Relaxed structures from a DFT study of a free-standing 1.16 nm diameter [110] nanowire of RhSi (P213); 54 atoms per repeat

They can include metastable forms, forms that only their symmetry keeps from distorting, and reference structures, such as a clean host or a free molecule. Many lattices were held, and may come from another functional.

A wire (27 Rh and 27 Si atoms), relaxed in PBEsol:
54
Lattice="6.6266 0 0 0 22.4 0 0 -11.2 19.399" pbc="T F F"
Si 5.528 5.345 4.421
Rh 3.394 6.436 4.392
Si 1.772 4.771 5.067
Rh 0.559 6.866 5.149
Si 5.016 8.035 5.159
Rh 4.008 3.79 5.343
Si 6.037 3.614 6.515
Si 2.706 7.096 6.506
Rh 1.599 9.183 6.547
Rh 1.644 2.798 6.556
Si 6.022 10.061 6.562
Rh 5.02 6.074 6.708
Si 0.082 7.642 7.4
Si 6.608 1.156 7.472
Si 3.314 4.336 7.474
Rh 1.03 5.383 7.451
Rh 4.309 8.687 7.466
Rh 4.316 2.089 7.617
Si 2.243 2 8.802
Si 2.251 8.923 8.813
Rh 6.625 3.169 8.876
Si 5.586 5.409 8.927
Rh 3.291 6.429 8.855
Rh 6.568 9.601 8.869
Si 1.687 4.847 9.71
Rh 0.626 7.023 9.726
Si 4.941 8.067 9.723
Rh 0.636 0.588 9.82
Si 5.057 1.491 9.785
Rh 4.007 3.783 9.794
Rh 4.027 10.167 9.894
Si 2.643 0.559 11.086
Rh 1.67 2.889 11.06
Rh 1.67 9.282 11.126
Si 6.005 3.753 11.244
Rh 4.979 6.043 11.215
Si 2.687 7.059 11.197
Si 6.037 10.204 11.185
Rh 4.283 1.967 11.992
Rh 1.041 5.418 12.041
Si 0.025 7.593 12.019
Si 6.575 1.182 12.073
Si 3.321 4.369 12.073
Rh 4.191 8.689 12.12
Si 2.236 2.22 13.411
Rh 0.036 3.167 13.426
Rh 6.601 9.436 13.354
Rh 3.338 6.453 13.497
Si 2.156 8.633 13.472
Si 5.542 5.36 13.656
Rh 3.851 3.759 14.238
Si 1.723 4.736 14.29
Rh 0.63 6.879 14.34
Si 5.092 7.894 14.258

A wire (27 Rh and 27 Si atoms), relaxed in r2SCAN:
54
Lattice="6.6266 0 0 0 22.4 0 0 -11.2 19.399" pbc="T F F"
Rh 3.429 6.46 4.346
Si 5.537 5.346 4.4
Si 1.82 4.802 5.07
Rh 0.565 6.875 5.101
Si 5.028 8.06 5.148
Rh 4.031 3.778 5.323
Rh 1.64 2.794 6.54
Si 6.039 3.591 6.516
Si 2.724 7.116 6.465
Rh 1.605 9.212 6.533
Si 6.017 10.056 6.525
Rh 5.041 6.08 6.695
Rh 1.069 5.409 7.423
Si 0.096 7.663 7.37
Si 6.609 1.169 7.491
Si 3.329 4.327 7.462
Rh 4.298 8.707 7.458
Rh 4.297 2.066 7.634
Si 2.216 1.975 8.802
Si 2.24 8.964 8.807
Rh 6.616 3.2 8.874
Si 5.587 5.425 8.923
Rh 3.301 6.442 8.852
Rh 6.556 9.626 8.856
Si 1.692 4.866 9.695
Rh 0.615 7.041 9.71
Si 4.932 8.093 9.726
Rh 0.641 0.54 9.804
Si 5.097 1.509 9.785
Rh 4.015 3.78 9.791
Rh 4.023 10.207 9.898
Rh 1.674 2.894 11.043
Rh 1.651 9.292 11.128
Rh 4.969 6.032 11.222
Si 2.679 7.059 11.196
Si 6.032 10.219 11.197
Si 6.004 3.727 11.265
Si 2.492 0.516 11.356
Rh 4.348 1.899 11.988
Rh 1.036 5.429 12.037
Si 0.009 7.603 12.019
Si 0.06 1.171 12.127
Si 3.309 4.337 12.078
Rh 4.179 8.694 12.118
Si 2.237 2.094 13.372
Rh 6.588 9.439 13.373
Rh 0.052 3.177 13.457
Rh 3.323 6.458 13.508
Si 2.133 8.628 13.479
Si 5.508 5.351 13.663
Rh 3.816 3.725 14.231
Si 1.72 4.726 14.272
Si 5.08 7.888 14.262
Rh 0.605 6.859 14.362
